Relaxed structures: amorphous Mg0.7Al0.3O0.84N0.21 on 4H-SiC

The learned potential PET-MAD made the insulator by melting and quenching. DFT then relaxed each cell, the stacks only partly.

A periodic stack with two interfaces, and hydrogen caps where the channel is cut (Al18C120H24Mg42N14O60Si120), relaxed in r2SCAN:
398
Lattice="9.2284 5.328 0 -9.2284 5.328 0 0 0 44.9267" pbc="T T T"
Si -3.111 5.323 0
Si 3.105 5.378 0.015
Si -1.526 2.649 0.095
Si 6.126 5.34 0.056
C 3.07 1.795 0.609
C -1.548 4.441 0.622
C 7.67 4.436 0.604
C -4.649 4.456 0.622
C 1.533 4.481 0.568
C 4.604 4.454 0.633
C -3.088 7.109 0.6
C -0.007 7.121 0.615
C 3.086 7.138 0.609
C 1.512 9.772 0.59
C -3.089 1.79 0.653
C 0.012 1.807 0.663
Si 0.008 1.78 2.528
Si 3.077 1.777 2.494
Si -4.624 4.442 2.511
Si -1.537 4.443 2.517
Si 1.536 4.447 2.493
Si 4.613 4.438 2.514
Si -3.079 7.105 2.493
Si 0 7.11 2.499
Si 3.078 7.114 2.501
Si 6.145 7.104 2.532
Si -1.541 9.76 2.503
Si 1.533 9.766 2.487
C -1.538 0.888 3.142
C 1.538 0.888 3.142
C -6.152 3.552 3.142
C -3.076 3.552 3.142
C 0 3.552 3.142
C 3.076 3.552 3.142
C 6.152 3.552 3.142
C -4.614 6.216 3.142
C -1.538 6.216 3.142
C 1.538 6.216 3.142
C 4.614 6.216 3.142
C 0 8.88 3.142
Si -1.538 0.888 5.036
Si 1.538 0.888 5.036
Si -6.152 3.552 5.036
Si -3.076 3.552 5.036
Si 0 3.552 5.036
Si 3.076 3.552 5.036
Si 6.152 3.552 5.036
Si -4.614 6.216 5.036
Si -1.538 6.216 5.036
Si 1.538 6.216 5.036
Si 4.614 6.216 5.036
Si 0 8.88 5.036
C -3.076 1.776 5.666
C 0 1.776 5.666
C 3.076 1.776 5.666
C -7.69 4.44 5.666
C -4.614 4.44 5.666
C -1.538 4.44 5.666
C 1.538 4.44 5.666
C 4.614 4.44 5.666
C 7.69 4.44 5.666
C -3.076 7.104 5.666
C 0 7.104 5.666
C 3.076 7.104 5.666
Si -3.076 1.776 7.554
Si 0 1.776 7.554
Si 3.076 1.776 7.554
Si -7.69 4.44 7.554
Si -4.614 4.44 7.554
Si -1.538 4.44 7.554
Si 1.538 4.44 7.554
Si 4.614 4.44 7.554
Si 7.69 4.44 7.554
Si -3.076 7.104 7.554
Si 0 7.104 7.554
Si 3.076 7.104 7.554
C 0 0 8.178
C -4.614 2.664 8.178
C -1.538 2.664 8.178
C 1.538 2.664 8.178
C 4.614 2.664 8.178
C -6.152 5.328 8.178
C -3.076 5.328 8.178
C 0 5.328 8.178
C 3.076 5.328 8.178
C 6.152 5.328 8.178
C -1.538 7.992 8.178
C 1.538 7.992 8.178
Si 0 0 10.071
Si -4.614 2.664 10.071
Si -1.538 2.664 10.071
Si 1.538 2.664 10.071
Si 4.614 2.664 10.071
Si -6.152 5.328 10.071
Si -3.076 5.328 10.071
Si 0 5.328 10.071
Si 3.076 5.328 10.071
Si 6.152 5.328 10.071
Si -1.538 7.992 10.071
Si 1.538 7.992 10.071
C -3.076 1.776 10.702
C 0 1.776 10.702
C 3.076 1.776 10.702
C -7.69 4.44 10.702
C -4.614 4.44 10.702
C -1.538 4.44 10.702
C 1.538 4.44 10.702
C 4.614 4.44 10.702
C 7.69 4.44 10.702
C -3.076 7.104 10.702
C 0 7.104 10.702
C 3.076 7.104 10.702
H -3.076 1.776 11.772
H 0 1.776 11.772
H 3.076 1.776 11.772
H -7.69 4.44 11.772
H -4.614 4.44 11.772
H -1.538 4.44 11.772
H 1.538 4.44 11.772
H 4.614 4.44 11.772
H 7.69 4.44 11.772
H -3.076 7.104 11.772
H 0 7.104 11.772
H 3.076 7.104 11.772
H -3.076 1.776 15.632
H 0 1.776 15.632
H 3.076 1.776 15.632
H -7.69 4.44 15.632
H -4.614 4.44 15.632
H -1.538 4.44 15.632
H 1.538 4.44 15.632
H 4.614 4.44 15.632
H 7.69 4.44 15.632
H -3.076 7.104 15.632
H 0 7.104 15.632
H 3.076 7.104 15.632
C -3.076 1.776 16.702
C 0 1.776 16.702
C 3.076 1.776 16.702
C -7.69 4.44 16.702
C -4.614 4.44 16.702
C -1.538 4.44 16.702
C 1.538 4.44 16.702
C 4.614 4.44 16.702
C 7.69 4.44 16.702
C -3.076 7.104 16.702
C 0 7.104 16.702
C 3.076 7.104 16.702
Si 0 0 17.333
Si -4.614 2.664 17.333
Si -1.538 2.664 17.333
Si 1.538 2.664 17.333
Si 4.614 2.664 17.333
Si -6.152 5.328 17.333
Si -3.076 5.328 17.333
Si 0 5.328 17.333
Si 3.076 5.328 17.333
Si 6.152 5.328 17.333
Si -1.538 7.992 17.333
Si 1.538 7.992 17.333
C 0 0 19.227
C -4.614 2.664 19.227
C -1.538 2.664 19.227
C 1.538 2.664 19.227
C 4.614 2.664 19.227
C -6.152 5.328 19.227
C -3.076 5.328 19.227
C 0 5.328 19.227
C 3.076 5.328 19.227
C 6.152 5.328 19.227
C -1.538 7.992 19.227
C 1.538 7.992 19.227
Si -3.076 1.776 19.85
Si 0 1.776 19.85
Si 3.076 1.776 19.85
Si -7.69 4.44 19.85
Si -4.614 4.44 19.85
Si -1.538 4.44 19.85
Si 1.538 4.44 19.85
Si 4.614 4.44 19.85
Si 7.69 4.44 19.85
Si -3.076 7.104 19.85
Si 0 7.104 19.85
Si 3.076 7.104 19.85
C -3.076 1.776 21.738
C 0 1.776 21.738
C 3.076 1.776 21.738
C -7.69 4.44 21.738
C -4.614 4.44 21.738
C -1.538 4.44 21.738
C 1.538 4.44 21.738
C 4.614 4.44 21.738
C 7.69 4.44 21.738
C -3.076 7.104 21.738
C 0 7.104 21.738
C 3.076 7.104 21.738
Si -1.538 0.888 22.369
Si 1.538 0.888 22.369
Si -6.152 3.552 22.369
Si -3.076 3.552 22.369
Si 0 3.552 22.369
Si 3.076 3.552 22.369
Si 6.152 3.552 22.369
Si -4.614 6.216 22.369
Si -1.538 6.216 22.369
Si 1.538 6.216 22.369
Si 4.614 6.216 22.369
Si 0 8.88 22.369
C -1.538 0.888 24.262
C 1.538 0.888 24.262
C -6.152 3.552 24.262
C -3.076 3.552 24.262
C 0 3.552 24.262
C 3.076 3.552 24.262
C 6.152 3.552 24.262
C -4.614 6.216 24.262
C -1.538 6.216 24.262
C 1.538 6.216 24.262
C 4.614 6.216 24.262
C 0 8.88 24.262
Si -3.076 1.78 24.892
Si 0 1.772 24.886
Si -4.615 4.436 24.905
Si -1.53 4.435 24.892
Si 1.538 4.432 24.892
Si 4.612 4.432 24.878
Si -6.156 7.093 24.893
Si -3.072 7.104 24.88
Si 0.008 7.103 24.898
Si 3.078 7.102 24.906
Si -1.535 9.765 24.866
Si 1.538 9.763 24.917
C -1.536 9.756 26.724
C -3.073 1.775 26.797
C 0.003 1.758 26.761
C -4.601 4.427 26.825
C -1.509 4.42 26.789
C 1.546 4.408 26.79
C 4.612 4.408 26.763
C -6.156 7.065 26.792
C -3.054 7.096 26.768
C 0.028 7.092 26.807
C 3.091 7.08 26.824
C 1.54 9.743 26.834
Si 6.157 5.305 27.321
Si -1.512 2.638 27.408
Si 1.531 2.619 27.397
Si -3.031 5.324 27.377
Si 0.029 5.313 27.424
Si 3.083 5.283 27.396
Si 9.195 5.319 27.441
Si -4.614 7.947 27.381
Si -1.512 8.003 27.355
Si -6.153 5.296 27.456
Si 1.568 7.967 27.479
Si 4.622 7.975 27.454
O 6.15 5.274 28.959
O -2.945 5.361 29.016
O -4.636 7.877 29.016
O -1.467 8.1 29.02
O 1.476 2.546 29.061
O -1.461 2.624 29.076
O -6.144 5.241 29.14
O 3.083 5.203 29.051
O 0.09 5.338 29.076
N 9.034 5.367 29.128
O 4.608 7.994 29.138
O 1.626 7.93 29.163
Mg 4.663 4.312 30.034
Al 7.512 4.512 29.953
Al -0.011 1.732 30.111
Mg -4.404 4.522 30.052
Mg -2.973 7.129 30.093
Mg 1.351 9.843 30.113
Mg 1.551 4.308 30.211
Mg -1.402 4.434 30.208
Mg 3.213 6.766 30.244
Mg -0.02 7.143 30.178
Mg -3.059 1.893 30.281
Mg -6.166 6.991 30.272
N -2.929 8.902 31.141
O 0.03 3.302 31.17
O 7.559 6.021 31.151
O 1.282 0.949 31.27
O 3.25 3.455 31.302
O -2.966 3.737 31.325
O -4.452 6.138 31.294
O 4.835 6.069 31.27
N -1.398 6.126 31.514
O 0.305 8.797 31.511
N 1.784 5.877 31.85
Al 6.149 5.07 32.229
Al -3.105 5.446 32.388
Mg 8.981 5.396 32.469
Mg -4.438 7.939 32.458
Al 0.002 5.653 32.644
Al 3.017 4.64 32.691
Mg 1.545 7.811 32.716
Mg -1.605 7.99 32.691
Mg 1.013 2.477 32.78
Mg -1.788 3.147 33.113
O 7.413 4.499 33.416
O 4.753 4.583 33.406
O -3.154 6.933 33.49
N -0.5 1.659 33.805
O 2.375 3.429 33.82
O -3.417 4.347 33.831
O -0.554 4.574 33.903
O 0.185 6.983 33.971
O 2.465 8.821 34.004
Mg -4.981 3.504 34.645
Mg 8.022 5.504 34.971
Mg -3.171 5.927 35.148
Al 5.142 4.681 35.2
Mg 1.143 8.288 35.317
Al -0.047 5.658 35.382
Mg -0.424 2.718 35.538
O 3.577 5.229 35.736
Mg 2.418 3.727 35.818
O 6.28 5.878 35.764
O -0.3 9.353 35.923
O -3.651 8.498 36.043
O 0.62 4.205 36.206
O -1.527 6.178 36.282
O -4.793 5.889 36.391
O -2.076 3.135 36.509
O 1.214 6.712 36.508
N 4.217 7.929 36.464
Mg -6.833 6.232 36.727
O 0.399 1.268 36.783
Al -3.306 1.945 36.819
Al 3.076 6.544 36.762
Mg -1.799 8.312 36.829
Al -4.538 7.511 37.252
Al 0.216 10.208 37.422
Mg -5.152 4.27 37.572
N 2.971 2.675 37.67
Mg -1.736 4.61 37.676
N -7.182 4.652 37.994
Mg 0.861 2.753 38.207
Al 0.927 5.981 38.312
O 2.7 5.913 38.374
O -3.179 7.199 38.412
N -1.202 9.695 38.486
O 5.877 6.883 38.569
O -0.039 4.551 38.719
O -3.464 4.398 38.956
O 0.443 7.265 39.38
Mg 3.237 4.46 39.538
Mg 6.392 5.24 39.523
Mg 1.989 8.491 39.521
Mg -6.793 6.051 39.636
Mg -1.34 7.983 39.559
Al -3.791 2.742 39.788
Al -3.486 6.066 39.778
Mg 9.089 5.381 40.035
N 0.791 1.858 40.172
O 3.792 8.122 40.447
O -5.053 6.094 40.52
Mg 0.138 3.767 40.675
O 4.834 4.69 40.686
O -2.368 6.961 40.91
O 1.447 9.819 40.927
O 1.895 4.672 40.986
O -2.934 2.057 41.243
O 7.581 4.812 41.182
O -1.639 4.442 41.287
Mg 6.109 3.61 42.101
Mg 4.653 6.305 42.091
Mg 1.359 1.043 42.226
Mg -6.234 3.646 42.167
Mg 3.019 3.702 42.346
Al -1.679 5.992 42.334
Mg 1.521 6.063 42.347
Al -2.75 3.527 42.419
Mg -4.668 6.271 42.437
Mg 0.055 9.034 42.39
Al 7.555 6.162 42.466
N 4.609 2.765 43.141
N 1.561 7.916 43.113
N -0.146 0.179 43.234
O -4.494 2.76 43.226
N -3.108 5.21 43.212
O -6.225 5.369 43.234
O -0.151 5.475 43.241
O -1.535 7.874 43.198
O 1.574 2.707 43.262
O 3.184 5.449 43.275
O 6.115 5.429 43.293
O -1.621 2.506 43.352
Si 4.607 2.692 44.829
Si 1.537 7.987 44.811
Si -0.023 0.048 44.91
Si -4.611 2.698 44.917
Si 1.538 2.687 44.901
Si -6.198 5.35 44.918
Si -0.036 5.363 44.916
Si -1.55 7.974 44.899
